Relaxed structures from a DFT study of Si on As's site at the antiphase boundary on (110) in AlAs (F-43m)

They can include metastable forms and reference structures, such as a clean host or a free molecule. Learned potentials proposed many of the starting structures, and made any amorphous part.

A guest at one site (Al108As107Si, charge -1), relaxed in r2SCAN:
216
Lattice="0 11.3577 0 -12.0466 0 0 0 0 36.3408" pbc="T T T"
Al -10.039 3.054 0.906
Al -6.024 3.053 0.907
Al -2.008 3.053 0.907
As -8.031 4.473 0.89
As -4.016 4.473 0.89
As 0 4.473 0.89
Al -10.039 8.732 0.907
Al -6.023 8.732 0.907
Al -2.008 8.732 0.907
As -8.031 10.152 0.89
As -4.016 10.152 0.89
As 0 10.152 0.89
Al -8.031 0.216 2.891
Al -4.016 0.217 2.892
Al 0 0.216 2.891
As -10.039 1.634 2.922
As -6.024 1.635 2.925
As -2.008 1.635 2.925
Al -8.031 5.895 2.892
Al -4.016 5.895 2.892
Al 0 5.895 2.892
As -10.039 7.313 2.925
As -6.023 7.313 2.924
As -2.008 7.313 2.924
Al -10.039 3.075 4.931
Al -6.024 3.075 4.935
Al -2.008 3.075 4.935
As -8.031 4.482 4.882
As -4.016 4.481 4.883
As 0 4.482 4.882
Al -10.039 8.754 4.934
Al -6.023 8.754 4.934
Al -2.008 8.754 4.934
As -8.031 10.16 4.881
As -4.016 10.161 4.882
As 0 10.16 4.881
As -10.039 1.544 6.888
As -6.024 1.544 6.895
As -2.007 1.544 6.895
As -10.039 7.224 6.894
As -6.023 7.223 6.894
As -2.008 7.223 6.894
Al -8.032 0.083 6.989
Al -4.016 0.084 6.99
Al 0.001 0.083 6.989
Al -8.031 5.763 6.99
Al -4.016 5.762 6.99
Al 0 5.763 6.99
Al -12.044 4.177 8.973
Al -8.034 4.177 8.973
Al -4.016 4.173 8.972
Al -8.031 9.856 8.974
Al -4.016 9.856 8.974
Al 0 9.856 8.974
As -10.039 2.712 9.054
As -6.025 2.716 9.06
As -2.006 2.717 9.06
As -10.039 8.394 9.06
As -6.023 8.394 9.059
As -2.009 8.394 9.059
Al -10.039 1.187 11.029
Al -6.027 1.186 11.035
Al -2.004 1.186 11.035
Al -10.039 6.859 11.031
Al -6.022 6.856 11.027
Al -2.01 6.855 11.027
As -4.016 5.448 11.07
As -8.031 5.453 11.071
As -0.001 5.453 11.072
As -8.032 11.134 11.07
As -4.016 11.143 11.068
As 0.001 11.134 11.07
As -10.039 2.616 13.02
As -6.028 2.625 13.034
As -2.003 2.625 13.034
As -10.039 8.303 13.025
As -6.016 8.304 13.016
As -2.016 8.304 13.016
Al -12.037 4.042 13.079
Al -8.042 4.042 13.079
Al -4.016 4.035 13.074
Al -8.027 9.714 13.068
Al -4.016 9.726 13.065
Al -0.006 9.714 13.069
Al -10.039 6.872 15.048
Al -6.024 6.884 15.042
Al -2.007 6.884 15.042
As -12.043 11.134 15.049
As -8.035 11.134 15.049
Al -10.039 1.231 15.096
Al -6.034 1.198 15.062
Al -1.998 1.198 15.062
As -8.02 5.474 15.064
As -4.016 5.466 15.063
As -0.011 5.474 15.064
As -4.016 11.147 15.06
Si -10.039 2.624 17.06
As -6.024 2.635 17.06
As -2.007 2.635 17.06
Al -11.998 4.012 17.06
Al -8.081 4.011 17.06
Al -4.016 4.027 17.06
As -10.039 8.302 17.06
As -6.022 8.303 17.06
As -2.009 8.303 17.06
Al -8.031 9.727 17.06
Al -4.016 9.722 17.06
Al 0 9.727 17.06
Al -10.039 1.231 19.024
Al -6.034 1.198 19.058
Al -1.997 1.198 19.058
As -8.021 5.473 19.055
As -4.016 5.465 19.057
As -0.011 5.474 19.056
Al -10.039 6.872 19.072
Al -6.024 6.883 19.077
Al -2.008 6.883 19.077
As -12.043 11.134 19.071
As -8.035 11.133 19.071
As -4.015 11.147 19.06
Al -12.037 4.042 21.041
Al -8.042 4.042 21.041
Al -4.016 4.035 21.046
As -10.039 2.615 21.1
As -6.028 2.625 21.086
As -2.004 2.625 21.086
As -10.039 8.303 21.095
As -6.016 8.304 21.103
As -2.016 8.303 21.103
Al -8.027 9.714 21.051
Al -4.016 9.726 21.055
Al -0.006 9.714 21.051
As -4.016 5.448 23.049
As -8.031 5.453 23.048
As -0.001 5.453 23.048
As -8.032 11.134 23.05
As 0 11.134 23.05
Al -10.039 1.187 23.091
Al -6.027 1.186 23.085
Al -2.004 1.186 23.085
Al -10.039 6.859 23.089
Al -6.022 6.856 23.093
Al -2.01 6.855 23.093
As -4.016 11.143 23.051
As -10.039 2.712 25.066
As -6.025 2.716 25.06
As -2.006 2.716 25.06
Al -12.044 4.177 25.146
Al -8.034 4.177 25.146
Al -4.016 4.174 25.148
As -10.039 8.394 25.059
As -6.023 8.394 25.06
As -2.009 8.394 25.06
Al -8.031 9.856 25.146
Al -4.016 9.857 25.145
Al 0 9.856 25.146
Al -8.032 0.083 27.131
Al -4.016 0.084 27.129
Al 0.001 0.083 27.131
Al -8.031 5.763 27.129
Al -4.016 5.762 27.13
Al 0 5.763 27.129
As -10.039 1.544 27.232
As -6.024 1.544 27.225
As -2.007 1.544 27.225
As -10.039 7.224 27.225
As -6.023 7.223 27.226
As -2.008 7.223 27.226
Al -10.039 3.076 29.188
Al -6.024 3.076 29.184
Al -2.008 3.076 29.184
As -8.031 4.482 29.238
As -4.016 4.482 29.238
As 0 4.482 29.238
Al -10.039 8.755 29.185
Al -6.023 8.755 29.185
Al -2.008 8.755 29.185
As -8.031 10.16 29.239
As -4.016 10.161 29.238
As -0.001 10.16 29.239
Al -8.031 0.217 31.229
Al -4.016 0.217 31.228
Al 0 0.217 31.229
As -10.039 1.635 31.197
As -6.024 1.635 31.195
As -2.008 1.635 31.195
Al -8.031 5.896 31.228
Al -4.016 5.895 31.228
Al 0 5.896 31.228
As -10.039 7.314 31.195
As -6.023 7.314 31.195
As -2.008 7.314 31.195
Al -10.039 3.054 33.214
Al -6.024 3.054 33.213
Al -2.008 3.054 33.213
As -8.031 4.473 33.23
As -4.016 4.473 33.23
As 0 4.473 33.23
Al -10.039 8.732 33.213
Al -6.023 8.732 33.213
Al -2.008 8.732 33.213
As -8.031 10.152 33.23
As -4.016 10.152 33.23
As 0 10.152 33.23
Al -8.031 0.213 35.23
Al -4.016 0.214 35.23
Al 0 0.213 35.23
As -10.039 1.635 35.23
As -6.023 1.635 35.23
As -2.008 1.635 35.23
Al -8.031 5.892 35.23
Al -4.016 5.892 35.23
Al 0 5.892 35.23
As -10.039 7.314 35.23
As -6.023 7.314 35.23
As -2.008 7.314 35.23
